Relaxed surfaces of Fe4Ni5Al10 (R-3m)

Miller indices refer to the conventional cell with roughly a = 4.0 Å, c = 49.5 Å. A slab's termination, or an adsorbate's site, needn't be the most stable one. Unless it was free, the lattice is the bulk crystal's, which may come from another functional.

A (0001) slab (10 Al, 4 Fe and 5 Ni atoms), relaxed in r2SCAN:
19
Lattice="4.0338 0 0 -2.0169 3.4934 0 0 0 29.0403" pbc="T T F"
Al 0 0 7.156
Ni 2.017 1.164 7.998
Al 0 2.329 8.693
Ni 0 0 9.573
Al 2.017 1.164 10.443
Fe 0 2.329 11.191
Al 0 0 12.047
Fe 2.017 1.164 12.895
Al 0 2.329 13.669
Ni 0 0 14.52
Al 2.017 1.164 15.371
Fe 0 2.329 16.145
Al 0 0 16.993
Fe 2.017 1.164 17.849
Al 0 2.329 18.597
Ni 0 0 19.467
Al 2.017 1.164 20.347
Ni 0 2.329 21.043
Al 0 0 21.884

A (11-20) slab (60 Al, 24 Fe and 30 Ni atoms, net moment 0.1 μB), relaxed in r2SCAN:
114
Lattice="6.9867 0 0 2.3289 16.373 0 0 0 24.2245" pbc="T T F"
Al 2.427 4.035 6.909
Al 6.932 7.354 6.914
Al 2.381 9.026 6.912
Al 6.886 12.342 6.907
Al 7.014 2.325 7.024
Fe 7.029 4.832 6.969
Al 4.666 5.691 6.954
Fe 2.309 6.541 6.998
Fe 7.002 9.84 6.992
Al 4.644 10.684 6.952
Fe 2.283 11.548 6.972
Al 2.302 14.054 7.023
Al 4.621 0.75 7.099
Ni 4.657 8.187 7.127
Al 4.698 15.625 7.101
Ni 2.366 1.672 7.187
Ni 4.733 3.176 7.168
Ni 4.582 13.199 7.168
Ni 6.951 14.703 7.187
Fe 3.472 4.896 9.026
Fe 5.857 6.538 9.031
Ni 1.166 8.185 9.035
Fe 3.461 9.832 9.032
Fe 5.845 11.474 9.023
Al 1.167 0.74 9.075
Ni 5.857 1.688 9.122
Al 3.51 2.415 9.099
Ni 1.165 3.224 9.093
Al 5.805 4.112 9.103
Al 1.165 5.702 9.144
Al 3.526 7.363 9.094
Al 5.792 9.008 9.093
Al 8.152 10.667 9.143
Al 3.512 12.259 9.103
Ni 8.151 13.147 9.091
Al 5.807 13.956 9.099
Ni 3.459 14.685 9.121
Al 8.149 15.632 9.076
Al 4.672 0.733 11.103
Ni 2.347 1.692 11.105
Al 7.003 2.384 11.103
Ni 4.662 3.205 11.118
Al 2.341 4.136 11.091
Fe 6.986 4.854 11.11
Al 4.661 5.709 11.09
Fe 2.342 6.578 11.102
Al 6.987 7.328 11.087
Ni 4.659 8.186 11.118
Al 2.33 9.043 11.087
Fe 6.975 9.793 11.102
Al 4.655 10.662 11.089
Fe 2.331 11.517 11.11
Al 6.974 12.234 11.09
Ni 4.655 13.166 11.118
Al 2.314 13.987 11.103
Ni 6.969 14.678 11.104
Al 4.644 15.638 11.103
Al 1.179 0.733 13.121
Ni 5.84 1.692 13.12
Al 3.509 2.384 13.121
Ni 1.168 3.205 13.106
Al 5.835 4.136 13.133
Fe 3.492 4.854 13.115
Al 1.168 5.709 13.135
Fe 5.835 6.578 13.122
Al 3.493 7.328 13.138
Ni 1.165 8.186 13.107
Al 5.823 9.043 13.138
Fe 3.481 9.793 13.123
Al 8.149 10.662 13.135
Fe 5.824 11.517 13.115
Al 3.481 12.234 13.134
Ni 8.148 13.166 13.106
Al 5.807 13.987 13.121
Ni 3.476 14.678 13.12
Al 8.137 15.638 13.122
Al 4.66 0.74 15.15
Ni 2.364 1.688 15.103
Al 7.003 2.415 15.125
Ni 4.659 3.224 15.131
Al 2.311 4.112 15.122
Al 4.658 5.702 15.081
Al 7.02 7.363 15.13
Al 2.298 9.008 15.132
Al 4.659 10.667 15.081
Al 7.006 12.259 15.122
Ni 4.658 13.147 15.133
Al 2.314 13.956 15.126
Ni 6.952 14.685 15.103
Al 4.655 15.632 15.149
Fe 6.965 4.896 15.199
Fe 2.364 6.538 15.193
Ni 4.659 8.185 15.19
Fe 6.954 9.832 15.192
Fe 2.352 11.474 15.202
Ni 5.86 1.672 17.037
Ni 3.457 14.703 17.037
Al 1.127 0.75 17.125
Ni 1.24 3.176 17.056
Ni 8.15 8.187 17.098
Ni 8.075 13.199 17.057
Al 8.191 15.625 17.124
Al 3.52 2.325 17.2
Fe 5.803 6.541 17.226
Fe 3.508 9.84 17.233
Al 5.796 14.054 17.202
Al 5.921 4.035 17.315
Fe 3.535 4.832 17.255
Al 1.172 5.691 17.271
Al 3.439 7.354 17.311
Al 5.875 9.026 17.313
Al 8.137 10.684 17.272
Fe 5.777 11.548 17.252
Al 3.392 12.342 17.317

A (0 1 -1 20) slab (60 Al, 24 Fe and 30 Ni atoms), relaxed in r2SCAN:
114
Lattice="4.0338 0 0 0 28.4686 0 0 0 24.3203" pbc="T T F"
Al 0 18.417 6.919
Fe 2.017 19.922 6.948
Al 0 21.404 6.926
Fe 2.017 0.109 7.035
Al 0 1.533 6.964
Al 0 12.624 7.039
Al 0 15.394 7.048
Al 0 24.124 7.005
Fe 2.017 25.637 6.963
Al 0 27.088 7.007
Al 0 4.225 7.064
Fe 2.017 16.943 7.099
Ni 2.017 22.739 7.126
Al 0 9.833 7.161
Ni 2.017 14.008 7.215
Ni 2.017 2.857 7.303
Ni 2.017 5.51 7.259
Al 0 6.947 7.317
Ni 2.017 11.317 7.318
Ni 0 19.884 9.018
Ni 0 2.738 9.141
Al 2.017 6.974 9.131
Al 2.017 9.813 9.145
Fe 0 16.961 9.089
Al 2.017 18.456 9.067
Al 2.017 21.355 9.108
Fe 0 22.722 9.065
Al 2.017 24.138 9.107
Fe 0 25.609 9.078
Al 2.017 26.988 9.066
Al 2.017 1.406 9.191
Ni 0 8.464 9.245
Ni 0 11.225 9.211
Al 2.017 12.669 9.246
Fe 0 14.032 9.164
Al 2.017 15.419 9.157
Ni 0 28.465 9.163
Al 2.017 4.216 9.266
Fe 2.017 19.862 11.046
Al 0 4.109 11.136
Al 0 6.953 11.149
Al 0 15.49 11.147
Ni 2.017 16.982 11.073
Al 0 18.465 11.091
Al 0 21.307 11.091
Fe 2.017 22.749 11.145
Al 0 24.119 11.053
Al 0 27.006 11.141
Ni 2.017 28.352 11.083
Al 0 1.381 11.215
Ni 2.017 8.367 11.16
Fe 2.017 11.219 11.211
Al 0 12.662 11.231
Fe 2.017 14.103 11.249
Ni 2.017 25.593 11.159
Ni 2.017 5.612 11.264
Al 0 9.843 11.255
Al 2.017 1.258 13.105
Fe 0 17.004 13.071
Al 2.017 18.445 13.09
Fe 0 19.888 13.11
Al 2.017 21.265 13.065
Ni 0 25.496 13.056
Ni 0 2.755 13.238
Al 2.017 4.101 13.179
Ni 0 5.515 13.161
Fe 0 8.359 13.175
Al 2.017 9.801 13.229
Al 2.017 12.642 13.229
Ni 0 14.126 13.247
Al 2.017 15.618 13.173
Ni 0 22.741 13.16
Al 2.017 24.155 13.171
Al 2.017 26.999 13.184
Al 2.017 6.988 13.267
Fe 0 11.246 13.274
Al 0 1.233 15.129
Al 0 18.438 15.074
Ni 2.017 19.883 15.11
Ni 2.017 22.643 15.075
Al 0 26.892 15.054
Ni 2.017 2.643 15.157
Fe 2.017 5.499 15.242
Al 0 6.97 15.214
Al 0 9.753 15.212
Fe 2.017 14.147 15.231
Al 0 15.688 15.163
Fe 2.017 17.075 15.157
Al 0 21.294 15.176
Al 0 24.134 15.19
Ni 2.017 28.37 15.179
Al 0 4.119 15.254
Fe 2.017 8.385 15.256
Ni 2.017 11.224 15.302
Al 0 12.651 15.253
Ni 0 19.79 17.003
Al 2.017 24.161 17.003
Ni 0 28.251 17.017
Ni 0 17.1 17.105
Ni 0 25.598 17.061
Ni 0 8.368 17.195
Fe 0 14.164 17.221
Al 2.017 21.275 17.16
Fe 0 2.53 17.286
Al 2.017 4.02 17.313
Al 2.017 6.984 17.315
Al 2.017 15.714 17.272
Al 2.017 18.483 17.282
Al 2.017 26.883 17.257
Al 2.017 1.106 17.356
Fe 0 5.471 17.357
Al 2.017 9.703 17.395
Fe 0 11.185 17.372
Al 2.017 12.691 17.401

A (11-23) slab (60 Al, 24 Fe and 30 Ni atoms, net moment 0.5 μB), relaxed in r2SCAN with the first 42 atoms held:
114
Lattice="6.9867 0 0 -1.1645 16.4967 0 0 0 26.0654" pbc="T T F"
Al 4.658 0.238 10.872
Ni 2.329 1.184 10.988
Al 0 1.876 11.074
Ni 4.658 2.681 11.173
Al 2.329 3.608 11.287
Fe 0 4.325 11.375
Al 4.658 5.172 11.48
Fe 2.329 6.025 11.585
Al 0 6.783 11.678
Ni 4.658 7.632 11.783
Al 2.329 8.481 11.887
Fe 0 9.239 11.981
Al 4.658 10.092 12.086
Fe 2.329 10.939 12.19
Al 0 11.656 12.278
Ni 4.658 12.582 12.392
Al 2.329 13.388 12.492
Ni 0 14.08 12.577
Al 4.658 15.026 12.693
Al 0 16.488 12.874
Ni 5.822 0.937 12.99
Al 3.493 1.629 13.075
Ni 1.164 2.435 13.175
Al 5.822 3.361 13.289
Fe 3.493 4.078 13.377
Al 1.164 4.926 13.481
Fe 5.822 5.778 13.586
Al 3.493 6.536 13.68
Ni 1.164 7.385 13.784
Al 5.822 8.235 13.889
Fe 3.493 8.992 13.982
Al 1.164 9.845 14.087
Fe 5.822 10.693 14.192
Al 3.493 11.41 14.28
Ni 1.164 12.336 14.394
Al 5.822 13.141 14.493
Ni 3.493 13.833 14.579
Al 1.164 14.78 14.695
Al 3.493 16.241 14.875
Ni 2.329 0.691 14.992
Al 0 1.383 15.077
Ni 4.658 2.188 15.176
Al -0.066 2.468 7.137
Al 2.384 3.941 7.238
Ni 4.75 3.341 7.336
Fe 0.099 4.86 7.302
Al 4.691 5.715 7.384
Fe 2.332 6.498 7.495
Al -0.043 7.344 7.539
Al 2.371 8.974 7.74
Ni 4.66 8.133 7.843
Fe 0.011 9.788 7.917
Al 4.638 10.623 7.975
Fe 2.28 11.472 8.095
Al -0.105 12.265 8.118
Ni 4.586 13.085 8.486
Al 2.306 13.945 8.452
Ni -0.031 14.559 8.693
Al 4.703 15.485 8.718
Al 1.125 0.439 8.946
Ni 5.848 1.397 8.985
Al 3.533 2.105 8.995
Ni 1.196 2.881 9.205
Al 5.831 3.836 9.337
Fe 3.472 4.596 9.344
Al 1.158 5.391 9.512
Fe 5.853 6.257 9.544
Al 3.521 7.05 9.687
Ni 1.167 7.884 9.75
Al 5.795 8.698 9.895
Fe 3.461 9.514 9.937
Al 1.169 10.335 10.141
Fe 5.85 11.149 10.126
Al 3.515 11.918 10.291
Ni 1.17 12.8 10.393
Al 5.814 13.598 10.501
Ni 3.461 14.331 10.604
Al 1.168 15.259 10.692
Al 2.299 3.099 15.291
Fe -0.033 3.857 15.419
Al 4.638 4.652 15.441
Fe 2.356 5.511 15.631
Al 0.03 6.323 15.663
Ni 4.658 7.129 15.829
Al 2.3 7.965 15.882
Fe -0.033 8.767 16.031
Al 4.661 9.604 16.031
Fe 2.357 10.4 16.255
Al 0.022 11.187 16.268
Ni 4.661 12.058 16.388
Al 2.316 12.874 16.477
Ni -0.036 13.607 16.549
Al 4.667 14.515 16.675
Al -0.06 16.025 16.86
Ni 5.818 0.45 16.968
Al 3.513 1.195 17.088
Ni 1.202 1.974 17.145
Al 5.89 2.796 17.427
Fe 3.522 3.665 17.524
Al 1.119 4.439 17.568
Fe 5.755 5.322 17.611
Ni 1.13 6.92 17.73
Al 3.406 6.125 17.847
Al 5.852 7.755 18.063
Fe 3.486 8.578 18.071
Al 1.122 9.374 18.21
Fe 5.755 10.257 18.283
Ni 1.08 11.882 18.307
Al 3.373 11.011 18.482
Ni 3.448 13.37 18.459
Al 5.788 12.728 18.553
Al 3.357 15.753 18.616
Al 1.182 14.26 18.66
Ni 2.297 0.164 18.762
